Relaxed surfaces of ZrZn3 (P63/mmc)

Miller indices refer to the conventional cell with roughly a = 5.8 Å, c = 4.3 Å. A slab's termination, or an adsorbate's site, needn't be the most stable one. Unless it was free, the lattice is the bulk crystal's, which may come from another functional.

A (10-10) slab with OH added as an adsorbate (HOZn24Zr8), relaxed in RPBE with the first 16 atoms held:
34
Lattice="4.4317 5.9486 0 -4.4317 5.9486 0 0 0 23.67" pbc="T T F"
Zn -1.108 1.569 6.206
Zn -1.108 4.38 6.206
Zn -1.108 7.517 6.206
Zn -1.108 10.328 6.206
Zn -3.324 5.949 6.68
Zn 1.108 5.949 6.68
Zr 1.108 2.974 7.296
Zr 1.108 8.923 7.296
Zr -1.108 5.949 8.6
Zr 3.324 5.949 8.6
Zn -1.108 2.974 9.057
Zn -1.108 8.923 9.057
Zn -3.324 4.508 9.798
Zn 1.108 4.508 9.798
Zn -3.324 7.389 9.798
Zn 1.108 7.389 9.798
Zn 3.313 4.51 11.29
Zn -1.104 1.488 11.405
Zn -1.102 4.512 11.365
Zn -1.116 7.362 11.388
Zn 1.067 2.965 12.146
Zn 1.145 8.903 12.083
Zr -3.372 5.902 12.535
Zr 1.147 5.917 12.541
Zr -1.056 9.07 13.811
Zr -1.143 3.146 14.053
Zn -1.1 6.196 14.214
Zn 3.317 6.158 14.497
Zn -3.2 7.581 14.872
Zn 1.059 7.569 14.916
Zn 0.98 10.49 15.03
Zn 1.288 4.39 15.122
O -0.685 3.919 15.998
H -0.642 3.274 16.723

A (10-10) slab with OH added as an adsorbate (HOZn24Zr8), relaxed in RPBE with the first 16 atoms held:
34
Lattice="4.4317 5.9486 0 -4.4317 5.9486 0 0 0 23.67" pbc="T T F"
Zn -1.108 1.569 6.206
Zn -1.108 4.38 6.206
Zn -1.108 7.517 6.206
Zn -1.108 10.328 6.206
Zn -3.324 5.949 6.68
Zn 1.108 5.949 6.68
Zr 1.108 2.974 7.296
Zr 1.108 8.923 7.296
Zr -1.108 5.949 8.6
Zr 3.324 5.949 8.6
Zn -1.108 2.974 9.057
Zn -1.108 8.923 9.057
Zn -3.324 4.508 9.798
Zn 1.108 4.508 9.798
Zn -3.324 7.389 9.798
Zn 1.108 7.389 9.798
Zn 3.324 7.385 11.292
Zn -1.108 4.533 11.392
Zn 3.324 4.467 11.403
Zn -1.108 7.381 11.361
Zn 1.141 2.989 12.109
Zn 1.075 8.938 12.109
Zr -3.364 5.987 12.545
Zr 1.148 5.987 12.545
Zr -1.108 2.818 13.819
Zr -1.108 8.748 14.053
Zn -1.108 5.685 14.219
Zn 3.324 5.72 14.5
Zn 1.023 4.303 14.896
Zn 1.193 10.252 14.896
Zn 0.955 1.472 15.078
Zn 1.26 7.42 15.078
O -1.108 7.969 16.01
H -1.108 8.59 16.757

A (10-10) slab with OH added as an adsorbate (HOZn24Zr8), relaxed in RPBE with the first 16 atoms held:
34
Lattice="4.4317 5.9486 0 -4.4317 5.9486 0 0 0 23.67" pbc="T T F"
Zn -1.108 1.569 6.206
Zn -1.108 4.38 6.206
Zn -1.108 7.517 6.206
Zn -1.108 10.328 6.206
Zn -3.324 5.949 6.68
Zn 1.108 5.949 6.68
Zr 1.108 2.974 7.296
Zr 1.108 8.923 7.296
Zr -1.108 5.949 8.6
Zr 3.324 5.949 8.6
Zn -1.108 2.974 9.057
Zn -1.108 8.923 9.057
Zn -3.324 4.508 9.798
Zn 1.108 4.508 9.798
Zn -3.324 7.389 9.798
Zn 1.108 7.389 9.798
Zn -1.111 4.528 11.339
Zn 3.32 7.369 11.339
Zn 3.323 4.481 11.385
Zn -1.109 7.416 11.385
Zn 1.152 2.974 12.12
Zn 1.05 8.923 12.11
Zr 1.107 5.945 12.538
Zr -3.324 5.952 12.538
Zr -1.138 2.974 13.798
Zr -1.099 8.923 14.155
Zn -1.121 5.947 14.335
Zn 3.31 5.95 14.335
Zn -3.2 4.429 14.937
Zn 1.231 7.468 14.937
Zn 0.92 1.551 14.954
Zn 0.92 4.398 14.954
O -1.319 8.923 16.17
H -0.718 8.923 16.929
